Relaxed structures from a DFT study of N on O's site in amorphous In-Ga-Zn oxide (In:Ga:Zn = 1:2:1)

They can include metastable forms and reference structures, such as a clean host or a free molecule. Learned potentials proposed many of the starting structures, and made any amorphous part.

A periodic cell (Ga36In18O99Zn18), relaxed in HSE06:
171
Lattice="12.8828 0 0 0 12.8828 0 0 0 12.8828" pbc="T T T"
Zn 9.618 1.28 0.214
O 5.994 3.623 0.182
O 11.206 12.742 0.173
O 2.958 2.149 0.488
Ga 1.242 9.011 0.526
O 7.924 0.605 0.634
O 3.484 4.876 0.777
O 0.05 5.067 0.818
Zn 4.534 1.171 0.995
In 1.856 6.148 1.05
O 9.713 6.267 1.09
O 10.455 9.805 1.126
In 11.054 7.822 1.156
Ga 4.927 7.524 1.344
O 6.465 6.482 1.423
Ga 2.31 11.76 1.396
Zn 12.107 1.038 1.491
Ga 9.843 4.228 1.534
Ga 6.311 4.619 1.631
Ga 5.229 10.786 1.551
O 10.227 2.319 1.735
O 0.248 7.931 1.652
O 2.24 9.964 1.716
In 8.46 10.145 1.655
O 4.032 12.171 1.832
O 6.868 11.415 2.03
O 1.07 0.015 2.123
O 8.071 4.363 2.243
O 3.314 7.216 2.152
Ga 7.211 0.348 2.295
Zn 8.224 6.719 2.312
O 5.154 9.134 2.415
O 5.734 1.381 2.482
Zn 3.391 3.976 2.524
Ga 12.786 4.293 2.487
O 0.023 2.473 2.737
O 7.86 8.593 2.943
O 1.576 4.992 2.959
O 11.022 4.471 3.064
Ga 1.528 1.53 3.244
O 5.168 4.646 3.166
Zn 3.069 8.81 3.193
O 11.174 0.196 3.43
O 3.125 2.311 3.437
O 11.068 7.899 3.351
Ga 12.774 8.564 3.416
O 9.544 10.685 3.463
In 10.666 2.243 3.838
Zn 12.823 12.102 3.795
O 8.131 0.305 3.87
Ga 6.328 8.846 4.029
Zn 4.687 1.368 4.098
O 0.102 10.251 4.059
Zn 8.087 4.498 4.217
O 8.822 6.355 4.174
O 1.321 7.9 4.364
In 9.435 8.897 4.438
Ga 9.693 12.243 4.376
Zn 10.713 6.047 4.547
O 0.991 0.618 4.714
Ga 5.164 5.714 4.683
O 5.175 7.561 4.701
In 1.61 5.894 4.834
O 8.876 2.876 4.854
O 3.231 9.649 4.914
O 5.956 10.498 4.883
O 12.442 5.727 5.237
O 3.958 12.756 5.48
O 6.713 5.161 5.57
O 7.57 8.635 5.603
Ga 4.3 10.981 5.598
O 5.698 2.002 5.71
O 3.558 5.777 5.683
O 9.919 0.626 5.777
In 7.723 1.1 5.766
O 11.484 2.788 5.764
O 1.423 3.995 5.825
In 1.263 9.639 5.779
O 10.173 7.88 6.059
O 8.976 11.074 6.054
Ga 1.858 0.473 6.296
Ga 12.529 4.231 6.291
In 8.313 6.658 6.307
Ga 7.224 10.478 6.268
O 9.683 5.092 6.444
In 4.035 8.029 6.503
Ga 9.541 3.321 6.621
O 1.555 11.569 6.604
Zn 6.331 3.638 6.794
O 6.498 12.469 6.802
Ga 4.839 0.837 6.935
Ga 11.405 1.134 6.924
In 3.082 3.794 6.963
O 12.494 9.637 7.036
O 3.075 1.644 7.106
O 7.868 2.57 7.34
O 2.094 8.3 7.301
O 4.328 10.128 7.264
O 0.388 1.15 7.425
Ga 10.986 8.709 7.422
O 11.31 12.294 7.645
Ga 9.677 11.491 7.721
O 4.857 4.194 7.81
O 10.357 2.243 8.013
O 12.191 4.613 8.035
O 5.277 7.438 8.031
O 7.088 10.066 8.058
In 0.174 11.391 8.187
O 7.949 6.93 8.368
O 10.089 9.883 8.555
O 2.013 3.891 8.745
Ga 6.746 8.365 8.692
O 5.192 0.835 8.794
O 11.172 7.508 8.829
O 8.633 12.637 8.812
Ga 3.619 10.376 8.931
In 6.539 11.97 8.935
Zn 5.063 5.714 8.979
Ga 1.478 8.351 9.046
In 1.12 2.05 9.117
Ga 12.192 6.066 9.12
O 2.087 11.336 9.215
In 8.636 1.996 9.321
Zn 11.002 3.67 9.307
O 9.117 4.083 9.472
O 1.028 6.607 9.471
Ga 8.174 5.61 9.681
O 0.181 9.508 9.771
Ga 2.13 5.181 10.004
O 3.025 8.888 9.996
O 4.899 11.123 9.964
O 12.291 2.51 10.24
O 6.477 5.106 10.191
Ga 4.307 1.505 10.277
O 3.652 6.111 10.305
O 12.704 12.569 10.26
O 2.485 1.248 10.401
In 11.034 8.953 10.36
O 6.637 8.655 10.474
O 11.574 5.24 10.647
Zn 9.265 12.054 10.645
O 7.107 2.122 10.707
O 4.397 3.272 10.87
In 1.057 11.101 10.986
O 7.341 11.733 11.002
O 9.888 1.07 11.067
Ga 11.766 0.917 11.242
Ga 6.209 3.651 11.261
O 8.611 6.425 11.271
Ga 3.605 7.663 11.296
O 10.433 10.692 11.252
O 1.699 4.271 11.539
Ga 6.623 10.106 11.615
Zn 4.136 11.79 11.633
Zn 6.879 0.601 11.931
O 4.926 0.665 11.882
Ga 10.236 5.917 11.949
In 12.521 3.846 12.026
Zn 7.113 7.453 12.049
O 11.139 7.602 11.966
Zn 1.783 1.13 12.237
Ga 3.31 3.642 12.346
O 5.029 7.637 12.409
O 2.066 7.702 12.417
O 2.307 12.034 12.407
O 12.847 1.786 12.612
O 10.426 4.166 12.649
O 0.104 10.226 12.63
O 5.124 10.499 12.638
O 7.672 9.224 12.864
Ga 11.254 10.941 12.865

A periodic cell (Ga36In18O99Zn18), relaxed in r2SCAN:
171
Lattice="12.8828 0 0 0 12.8828 0 0 0 12.8828" pbc="T T T"
Zn 9.65 1.27 0.197
O 5.87 3.674 0.152
O 11.234 12.732 0.163
O 2.991 2.211 0.512
Ga 1.268 9.039 0.549
O 7.975 0.531 0.61
O 3.491 4.955 0.797
O 12.851 5.087 0.822
Zn 4.544 1.174 0.984
In 1.79 6.172 1.029
O 9.643 6.234 1.083
O 10.444 9.772 1.104
In 11.034 7.775 1.161
Ga 4.883 7.462 1.403
Ga 2.325 11.798 1.417
Zn 12.129 1.006 1.514
Ga 9.809 4.193 1.524
Ga 5.2 10.772 1.541
O 0.253 7.931 1.642
In 8.441 10.152 1.606
O 10.232 2.293 1.728
Ga 6.268 4.499 1.697
O 2.26 9.997 1.747
O 6.321 6.367 1.765
O 4.062 12.214 1.81
O 6.837 11.419 2.018
O 1.084 0.039 2.152
O 8.039 4.256 2.244
O 3.249 7.213 2.193
Ga 7.221 0.349 2.272
Zn 8.175 6.718 2.307
O 5.839 1.536 2.361
Zn 3.245 3.979 2.445
O 5.122 9.124 2.416
Ga 12.732 4.289 2.496
O 0.02 2.471 2.772
O 1.522 5.006 2.938
O 7.842 8.599 2.911
O 10.968 4.457 3.072
Zn 3.05 8.815 3.219
Ga 1.54 1.535 3.306
O 5.134 4.342 3.293
O 11.049 7.871 3.343
O 11.199 0.169 3.393
Ga 12.751 8.555 3.407
O 9.533 10.685 3.421
O 3.114 2.375 3.456
In 10.665 2.216 3.844
Zn 12.843 12.091 3.835
O 8.134 0.299 3.851
Zn 4.973 2.181 3.936
Ga 6.3 8.825 4.007
O 0.072 10.236 4.065
Zn 8.108 4.481 4.213
O 8.794 6.338 4.153
Ga 9.708 12.23 4.347
O 1.29 7.885 4.368
In 9.416 8.905 4.424
Zn 10.678 6.038 4.572
Ga 5.162 5.653 4.67
O 5.167 7.498 4.655
O 0.997 0.602 4.756
In 1.593 5.883 4.83
O 8.86 2.857 4.866
O 5.905 10.485 4.875
O 3.213 9.586 4.963
O 12.416 5.713 5.225
O 6.711 5.125 5.573
O 7.536 8.634 5.582
O 9.953 0.618 5.735
O 5.689 2.048 5.714
O 3.557 5.743 5.686
Ga 4.269 10.925 5.668
O 3.797 12.654 5.738
In 7.734 1.084 5.764
O 11.473 2.781 5.774
O 1.414 3.978 5.811
In 1.211 9.577 5.81
O 10.142 7.844 6.038
O 8.971 11.055 6.028
Ga 7.198 10.494 6.239
Ga 1.925 0.38 6.314
Ga 12.525 4.219 6.287
In 8.264 6.649 6.288
O 9.667 5.088 6.438
In 4.011 7.969 6.487
Ga 9.559 3.31 6.629
O 1.454 11.499 6.615
O 6.496 12.47 6.763
Ga 4.795 0.854 6.914
Ga 11.419 1.093 6.926
Zn 6.361 3.642 6.864
In 3.079 3.815 6.973
O 12.439 9.58 7.063
O 3.034 1.681 7.182
O 2.067 8.225 7.321
O 4.353 10.034 7.311
O 0.386 1.079 7.428
O 7.878 2.551 7.357
Ga 10.934 8.65 7.432
Ga 9.644 11.437 7.725
O 11.263 12.262 7.667
O 4.868 4.183 7.845
O 10.374 2.217 8.018
O 12.197 4.599 8.034
O 5.305 7.38 7.981
O 7.1 10.08 8.04
In 0.131 11.359 8.226
O 7.971 6.961 8.36
Ga 6.727 8.373 8.648
O 10.038 9.83 8.569
O 5.218 0.865 8.773
O 2.007 3.924 8.763
O 11.139 7.458 8.848
O 8.627 12.626 8.808
In 6.537 11.994 8.919
Zn 5.068 5.712 8.992
Ga 3.64 10.355 8.961
In 1.168 2.03 9.069
Ga 12.207 6.045 9.13
Ga 1.492 8.334 9.078
O 2.117 11.337 9.22
In 8.663 1.98 9.336
Zn 11.029 3.636 9.31
O 9.142 4.087 9.459
O 1.025 6.606 9.542
Ga 8.205 5.62 9.646
O 0.188 9.5 9.786
Ga 2.149 5.186 10.047
O 3.053 8.874 10.024
O 4.918 11.136 9.987
O 12.331 2.488 10.237
O 6.506 5.127 10.185
O 12.705 12.536 10.25
Ga 4.318 1.518 10.257
O 3.686 6.11 10.339
O 2.5 1.248 10.416
O 6.513 8.655 10.431
In 11.027 8.925 10.372
O 11.578 5.205 10.65
Zn 9.267 12.039 10.645
O 7.135 2.131 10.738
O 4.409 3.296 10.828
In 1.093 11.101 11.002
O 7.34 11.734 10.999
O 9.907 1.055 11.057
Ga 11.796 0.899 11.241
Ga 6.223 3.662 11.24
O 8.63 6.464 11.234
O 10.434 10.682 11.249
Ga 3.671 7.667 11.332
O 1.734 4.305 11.606
Ga 6.558 10.123 11.574
Zn 4.118 11.82 11.638
Zn 6.889 0.593 11.94
O 4.94 0.683 11.874
Ga 10.229 5.884 11.937
Zn 7.117 7.481 11.942
In 12.534 3.828 12.029
O 11.162 7.557 11.974
Zn 1.811 1.189 12.254
Ga 3.407 3.695 12.362
O 2.112 7.741 12.43
O 2.309 12.084 12.428
O 5.099 7.544 12.466
O 12.865 1.78 12.635
O 10.388 4.129 12.632
O 0.118 10.233 12.645
O 5.055 10.464 12.624
O 7.641 9.226 12.804
Ga 11.259 10.927 12.867

A periodic cell (Ga36In18NO98Zn18, net moment 1 μB), relaxed in r2SCAN:
171
Lattice="12.8828 0 0 0 12.8828 0 0 0 12.8828" pbc="T T T"
Zn 9.617 1.322 0.18
O 5.943 3.611 0.178
O 11.193 12.734 0.156
O 2.958 2.166 0.517
Ga 1.268 9.018 0.527
O 7.898 0.708 0.617
O 3.501 4.894 0.796
O 12.876 5.092 0.826
Zn 4.546 1.189 1.007
In 1.838 6.146 1.038
O 9.694 6.234 1.083
O 10.499 9.769 1.13
In 11.081 7.767 1.156
Ga 4.918 7.503 1.355
Ga 2.311 11.775 1.408
Zn 12.074 1.013 1.508
Ga 9.822 4.209 1.535
O 6.445 6.453 1.463
Ga 5.215 10.791 1.545
Ga 6.283 4.585 1.647
O 0.283 7.916 1.649
In 8.502 10.135 1.613
O 10.203 2.304 1.741
O 2.265 9.972 1.72
O 4.032 12.2 1.847
N 6.918 11.481 1.94
O 1.056 0.019 2.125
O 8.048 4.328 2.246
O 3.3 7.211 2.165
Ga 7.22 0.441 2.303
Zn 8.211 6.715 2.298
O 5.145 9.132 2.414
O 5.736 1.48 2.496
Zn 3.367 3.959 2.519
Ga 12.757 4.299 2.499
O 12.877 2.475 2.744
O 1.563 4.982 2.947
O 7.866 8.592 2.92
O 10.99 4.466 3.08
O 5.148 4.604 3.189
Zn 3.075 8.809 3.196
Ga 1.504 1.535 3.253
O 11.086 7.856 3.347
O 11.18 0.177 3.371
Ga 12.783 8.55 3.41
O 3.099 2.321 3.47
O 9.583 10.668 3.468
Zn 12.814 12.089 3.787
O 8.145 0.32 3.877
In 10.658 2.223 3.856
Ga 6.33 8.842 4.008
O 0.106 10.244 4.044
Zn 4.682 1.408 4.104
Zn 8.074 4.5 4.209
O 8.812 6.359 4.163
O 1.337 7.899 4.365
In 9.445 8.871 4.421
Ga 9.707 12.23 4.368
Zn 10.698 6.017 4.571
O 0.953 0.619 4.723
Ga 5.164 5.703 4.679
O 5.177 7.552 4.676
In 1.619 5.886 4.828
O 5.964 10.529 4.831
O 8.861 2.892 4.869
O 3.241 9.649 4.912
O 12.444 5.731 5.24
O 3.935 12.776 5.471
O 6.714 5.16 5.58
O 7.557 8.652 5.593
Ga 4.304 10.999 5.579
O 9.972 0.655 5.719
O 5.684 2.023 5.722
O 3.567 5.775 5.702
In 7.726 1.11 5.769
O 11.486 2.803 5.775
O 1.431 3.973 5.814
In 1.256 9.634 5.779
O 10.169 7.862 6.058
O 8.961 11.117 6.054
Ga 7.214 10.496 6.25
Ga 1.871 0.462 6.281
Ga 12.543 4.232 6.296
In 8.292 6.661 6.305
O 9.702 5.109 6.447
In 4.033 8.032 6.483
Ga 9.554 3.335 6.63
O 1.567 11.558 6.599
Zn 6.341 3.643 6.813
O 6.48 12.474 6.792
Ga 4.83 0.846 6.943
Ga 11.413 1.126 6.919
In 3.096 3.803 6.966
O 12.473 9.65 7.027
O 3.06 1.64 7.139
O 7.871 2.574 7.35
O 2.092 8.302 7.305
O 4.357 10.144 7.251
O 0.387 1.111 7.428
Ga 10.982 8.697 7.421
Ga 9.659 11.468 7.74
O 11.28 12.292 7.66
O 4.874 4.181 7.844
O 10.363 2.234 8.016
O 12.21 4.593 8.046
O 5.288 7.431 8.003
O 7.104 10.078 8.049
In 0.169 11.411 8.19
O 7.96 6.948 8.37
O 10.066 9.856 8.562
Ga 6.743 8.376 8.675
O 5.196 0.847 8.802
O 2.024 3.896 8.757
O 11.171 7.489 8.826
O 8.624 12.636 8.826
Ga 3.626 10.387 8.916
In 6.536 11.978 8.941
Zn 5.069 5.728 8.974
In 1.135 2.039 9.107
Ga 12.204 6.054 9.125
Ga 1.482 8.349 9.054
O 2.105 11.366 9.205
In 8.641 1.993 9.329
Zn 11.01 3.654 9.315
O 9.125 4.091 9.462
O 1.035 6.607 9.491
Ga 8.181 5.618 9.67
O 0.182 9.51 9.766
Ga 2.145 5.181 10.023
O 3.034 8.905 9.994
O 4.902 11.124 9.971
O 12.299 2.496 10.247
O 6.478 5.131 10.2
Ga 4.301 1.515 10.281
O 3.67 6.121 10.303
O 12.706 12.558 10.253
O 2.481 1.247 10.426
In 11.026 8.936 10.367
O 6.578 8.643 10.457
O 11.573 5.219 10.647
O 7.093 2.13 10.703
Zn 9.26 12.051 10.663
O 4.386 3.29 10.857
In 1.083 11.095 10.985
O 7.338 11.731 11.028
O 9.885 1.072 11.061
Ga 11.774 0.901 11.249
Ga 6.202 3.664 11.256
O 8.619 6.44 11.259
Ga 3.63 7.679 11.292
O 10.422 10.683 11.258
O 1.709 4.3 11.579
Ga 6.61 10.089 11.612
Zn 4.128 11.797 11.629
Zn 6.86 0.609 11.923
O 4.914 0.674 11.893
Ga 10.23 5.889 11.944
In 12.522 3.833 12.037
Zn 7.098 7.431 12.021
O 11.163 7.567 11.964
Zn 1.784 1.142 12.263
Ga 3.337 3.653 12.365
O 5.049 7.612 12.417
O 2.083 7.71 12.402
O 2.313 12.051 12.417
O 12.846 1.775 12.637
O 10.396 4.123 12.636
O 0.117 10.224 12.632
O 5.093 10.479 12.629
O 7.688 9.182 12.822
Ga 11.267 10.929 12.866

A periodic cell (Ga36In18NO98Zn18, net moment 1 μB), relaxed in HSE06:
171
Lattice="12.8828 0 0 0 12.8828 0 0 0 12.8828" pbc="T T T"
Zn 9.616 1.29 0.202
O 5.977 3.638 0.175
O 11.192 12.735 0.175
O 2.954 2.149 0.49
Ga 1.249 9.01 0.526
O 7.89 0.698 0.624
O 3.478 4.876 0.783
O 0.041 5.069 0.818
Zn 4.531 1.172 1.004
In 1.852 6.148 1.05
O 9.709 6.257 1.089
O 10.485 9.786 1.131
In 11.068 7.796 1.157
Ga 4.925 7.517 1.348
Ga 2.302 11.764 1.394
Zn 12.091 1.031 1.497
Ga 9.836 4.221 1.535
O 6.455 6.472 1.452
Ga 5.218 10.785 1.546
Ga 6.301 4.609 1.64
In 8.499 10.129 1.639
O 10.218 2.313 1.74
O 0.259 7.926 1.653
O 2.246 9.968 1.714
O 4.021 12.179 1.828
N 6.92 11.473 1.956
O 1.059 0.013 2.121
O 8.064 4.352 2.246
O 3.309 7.217 2.152
Ga 7.218 0.438 2.31
Zn 8.221 6.716 2.31
O 5.147 9.133 2.418
O 5.725 1.452 2.494
Zn 3.381 3.973 2.527
Ga 12.779 4.293 2.488
O 0.013 2.473 2.738
O 7.868 8.595 2.94
O 1.568 4.994 2.959
O 11.015 4.469 3.066
Ga 1.515 1.527 3.246
O 5.157 4.635 3.176
Zn 3.07 8.811 3.193
O 11.172 0.197 3.421
O 3.107 2.314 3.447
O 11.076 7.883 3.351
Ga 12.777 8.56 3.417
O 9.58 10.674 3.484
In 10.664 2.24 3.845
Zn 12.814 12.097 3.793
O 8.136 0.322 3.887
Ga 6.333 8.836 4.025
Zn 4.679 1.393 4.108
O 0.109 10.248 4.056
Zn 8.084 4.497 4.218
O 8.82 6.356 4.174
O 1.324 7.9 4.369
In 9.442 8.886 4.438
Ga 9.696 12.241 4.38
Zn 10.71 6.037 4.551
O 0.981 0.613 4.715
Ga 5.161 5.712 4.684
O 5.177 7.559 4.699
In 1.609 5.893 4.834
O 8.877 2.88 4.86
O 3.236 9.65 4.913
O 5.97 10.513 4.852
O 12.442 5.728 5.241
O 3.957 12.757 5.478
O 6.712 5.162 5.572
O 7.567 8.64 5.6
Ga 4.31 10.984 5.586
O 5.696 2.003 5.72
O 3.556 5.783 5.686
O 9.934 0.632 5.771
In 7.727 1.099 5.782
O 11.484 2.793 5.768
O 1.425 3.995 5.826
In 1.264 9.641 5.78
O 10.169 7.876 6.065
O 8.967 11.092 6.062
Ga 1.854 0.471 6.294
Ga 12.532 4.232 6.294
In 8.309 6.657 6.307
Ga 7.222 10.483 6.263
O 9.685 5.095 6.446
In 4.031 8.029 6.497
Ga 9.546 3.323 6.622
O 1.549 11.568 6.604
Zn 6.332 3.638 6.797
O 6.492 12.466 6.802
Ga 4.834 0.835 6.938
Ga 11.407 1.131 6.927
In 3.082 3.794 6.965
O 12.489 9.635 7.034
O 3.07 1.643 7.107
O 7.871 2.572 7.344
O 2.097 8.31 7.305
O 4.338 10.131 7.254
O 0.386 1.148 7.426
Ga 10.984 8.706 7.426
Ga 9.673 11.487 7.729
O 11.304 12.294 7.656
O 4.857 4.194 7.81
O 10.357 2.241 8.015
O 12.194 4.612 8.038
O 5.276 7.437 8.021
O 7.089 10.067 8.053
In 0.168 11.386 8.188
O 7.947 6.932 8.365
O 10.088 9.879 8.56
O 2.014 3.893 8.747
Ga 6.741 8.366 8.684
O 5.189 0.835 8.796
O 11.171 7.504 8.834
O 8.627 12.635 8.819
Ga 3.62 10.374 8.921
In 6.536 11.968 8.937
Zn 5.061 5.718 8.974
In 1.121 2.053 9.113
Ga 12.195 6.064 9.124
Ga 1.48 8.35 9.051
O 2.085 11.33 9.208
In 8.638 1.996 9.322
Zn 11.005 3.666 9.308
O 9.12 4.083 9.469
O 1.03 6.606 9.473
Ga 8.175 5.608 9.672
O 0.179 9.503 9.773
Ga 2.133 5.18 10.009
O 3.03 8.889 9.996
O 4.893 11.127 9.957
O 12.293 2.505 10.241
O 6.476 5.112 10.186
Ga 4.3 1.505 10.276
O 3.654 6.112 10.304
O 12.698 12.557 10.262
O 2.479 1.246 10.399
In 11.033 8.947 10.366
O 6.615 8.652 10.464
O 11.576 5.232 10.648
O 7.1 2.13 10.695
Zn 9.263 12.049 10.651
O 4.391 3.273 10.867
In 1.063 11.097 10.983
O 7.338 11.731 11.014
O 9.888 1.067 11.063
Ga 11.767 0.912 11.24
Ga 6.203 3.657 11.256
O 8.614 6.419 11.263
Ga 3.613 7.664 11.297
O 10.426 10.683 11.26
O 1.7 4.271 11.544
Ga 6.632 10.093 11.619
Zn 4.138 11.786 11.63
Zn 6.866 0.611 11.916
O 4.917 0.665 11.881
Ga 10.234 5.906 11.946
In 12.523 3.84 12.029
Zn 7.112 7.443 12.03
O 11.144 7.589 11.967
Zn 1.781 1.131 12.238
Ga 3.315 3.642 12.351
O 5.035 7.624 12.412
O 2.072 7.702 12.415
O 2.307 12.034 12.404
O 12.841 1.779 12.615
O 10.423 4.155 12.649
O 0.112 10.225 12.629
O 5.121 10.487 12.631
O 7.697 9.193 12.839
Ga 11.263 10.935 12.865

A periodic cell (Ga36In18NO98Zn18, charge -1), relaxed in r2SCAN:
171
Lattice="12.8828 0 0 0 12.8828 0 0 0 12.8828" pbc="T T T"
O 5.839 3.742 0.13
O 11.347 12.69 0.073
O 3.014 2.154 0.537
Ga 1.285 9 0.492
O 7.905 1.273 0.601
O 12.841 5.078 0.827
O 3.47 4.881 0.858
Zn 4.582 1.137 1.024
In 1.836 6.147 1.049
O 9.719 6.201 1.066
In 11.067 7.786 1.129
O 10.494 9.779 1.113
Ga 4.942 7.558 1.338
Ga 2.354 11.756 1.418
Zn 11.896 1.054 1.491
O 6.431 6.47 1.539
Ga 5.375 10.863 1.487
N 7.026 11.654 1.483
Ga 9.838 4.266 1.63
O 0.278 7.9 1.608
In 8.485 10.223 1.589
Ga 6.261 4.603 1.655
O 2.209 9.964 1.73
O 10.26 2.371 1.797
O 4.073 12.171 1.836
O 1.104 0.004 2.128
O 3.314 7.256 2.13
Ga 7.301 0.478 2.17
O 8.033 4.348 2.252
Zn 8.209 6.749 2.293
O 5.189 9.185 2.386
O 5.763 1.465 2.503
Ga 12.761 4.292 2.51
Zn 3.351 3.931 2.556
O 12.873 2.479 2.77
O 7.895 8.629 2.901
O 1.542 5.012 2.967
O 11.023 4.544 3.138
Ga 1.491 1.513 3.242
O 5.138 4.583 3.207
Zn 3.112 8.85 3.161
O 11.192 0.18 3.303
O 11.092 7.854 3.319
Ga 12.791 8.556 3.366
O 3.08 2.308 3.516
O 9.628 10.67 3.466
Zn 12.821 12.082 3.717
O 8.16 0.328 3.823
In 10.68 2.216 3.895
Ga 6.346 8.867 3.977
O 0.092 10.242 4.024
Zn 4.691 1.373 4.076
Zn 8.06 4.51 4.214
O 8.816 6.364 4.153
O 1.329 7.904 4.337
Ga 9.717 12.248 4.318
In 9.459 8.878 4.398
Zn 10.713 6.051 4.612
O 0.922 0.61 4.723
Ga 5.154 5.72 4.666
O 5.203 7.567 4.655
O 5.963 10.532 4.837
O 8.858 2.904 4.871
In 1.602 5.909 4.856
O 3.239 9.639 4.899
O 12.444 5.805 5.36
O 3.926 12.761 5.465
O 6.701 5.171 5.58
O 7.577 8.671 5.579
Ga 4.301 10.986 5.571
O 10.037 0.679 5.65
In 7.714 1.108 5.707
O 5.675 2.01 5.708
O 3.56 5.819 5.693
O 11.485 2.843 5.801
O 1.415 3.994 5.836
In 1.246 9.614 5.752
O 10.168 7.847 6.038
O 8.943 11.172 6.061
Ga 7.215 10.51 6.245
Ga 1.867 0.436 6.262
Ga 12.535 4.264 6.349
In 8.27 6.677 6.29
O 9.671 5.117 6.468
In 4.03 8.022 6.462
Ga 9.55 3.338 6.634
O 1.555 11.532 6.58
Zn 6.326 3.627 6.785
O 6.478 12.483 6.794
Ga 4.839 0.829 6.941
Ga 11.424 1.114 6.914
In 3.058 3.75 6.992
O 12.457 9.624 6.993
O 3.057 1.599 7.144
O 4.344 10.126 7.241
O 7.861 2.555 7.327
O 2.079 8.275 7.291
O 0.388 1.1 7.419
Ga 10.985 8.656 7.413
O 11.269 12.279 7.661
O 4.848 4.178 7.798
Ga 9.647 11.452 7.757
O 10.353 2.208 8.005
O 5.308 7.431 7.975
O 7.104 10.085 8.044
O 12.187 4.583 8.104
In 0.155 11.37 8.166
O 7.972 6.959 8.368
O 10.063 9.825 8.54
Ga 6.744 8.385 8.677
O 5.215 0.86 8.804
O 1.995 3.82 8.791
O 11.168 7.464 8.838
Zn 5.069 5.723 8.925
Ga 3.617 10.381 8.906
O 8.627 12.623 8.853
Ga 1.48 8.319 9.047
In 6.538 11.976 8.963
In 1.124 1.926 9.16
Ga 12.188 6.031 9.194
O 2.089 11.353 9.177
In 8.616 1.97 9.301
Zn 11.016 3.586 9.337
O 9.142 4.068 9.455
O 1.031 6.576 9.517
Ga 8.181 5.59 9.629
O 0.177 9.505 9.727
O 4.871 11.158 9.945
Ga 2.162 5.134 10.027
O 3.036 8.886 9.976
O 6.48 5.066 10.106
O 12.749 12.618 10.222
Ga 4.321 1.463 10.314
O 12.312 2.484 10.289
O 3.673 6.112 10.25
In 11.02 8.94 10.355
O 2.502 1.198 10.476
O 6.568 8.661 10.453
O 7.126 2.102 10.737
O 11.555 5.186 10.723
Zn 9.256 12.111 10.731
O 4.395 3.254 10.843
In 1.083 11.121 10.968
O 9.901 1.136 11.051
O 7.337 11.715 11.051
Ga 6.212 3.635 11.221
O 10.424 10.698 11.227
Ga 11.777 0.865 11.326
O 8.572 6.357 11.259
Ga 3.647 7.658 11.27
O 1.768 4.306 11.62
Ga 6.635 10.072 11.682
Zn 4.152 11.75 11.662
O 4.955 0.625 11.91
O 11.094 7.552 11.941
In 12.587 3.817 12.042
Ga 10.181 5.844 11.96
Zn 7.087 7.408 11.982
Zn 6.917 0.536 12.054
Zn 1.798 1.137 12.33
Ga 3.435 3.65 12.408
O 5.062 7.498 12.392
O 2.101 7.684 12.383
O 2.316 12.029 12.426
O 0.112 10.138 12.544
O 10.257 4.005 12.649
O 5.026 10.337 12.606
O 12.867 1.808 12.689
Zn 9.457 2.069 12.816
O 7.704 9.091 12.834
Ga 11.291 10.904 12.838
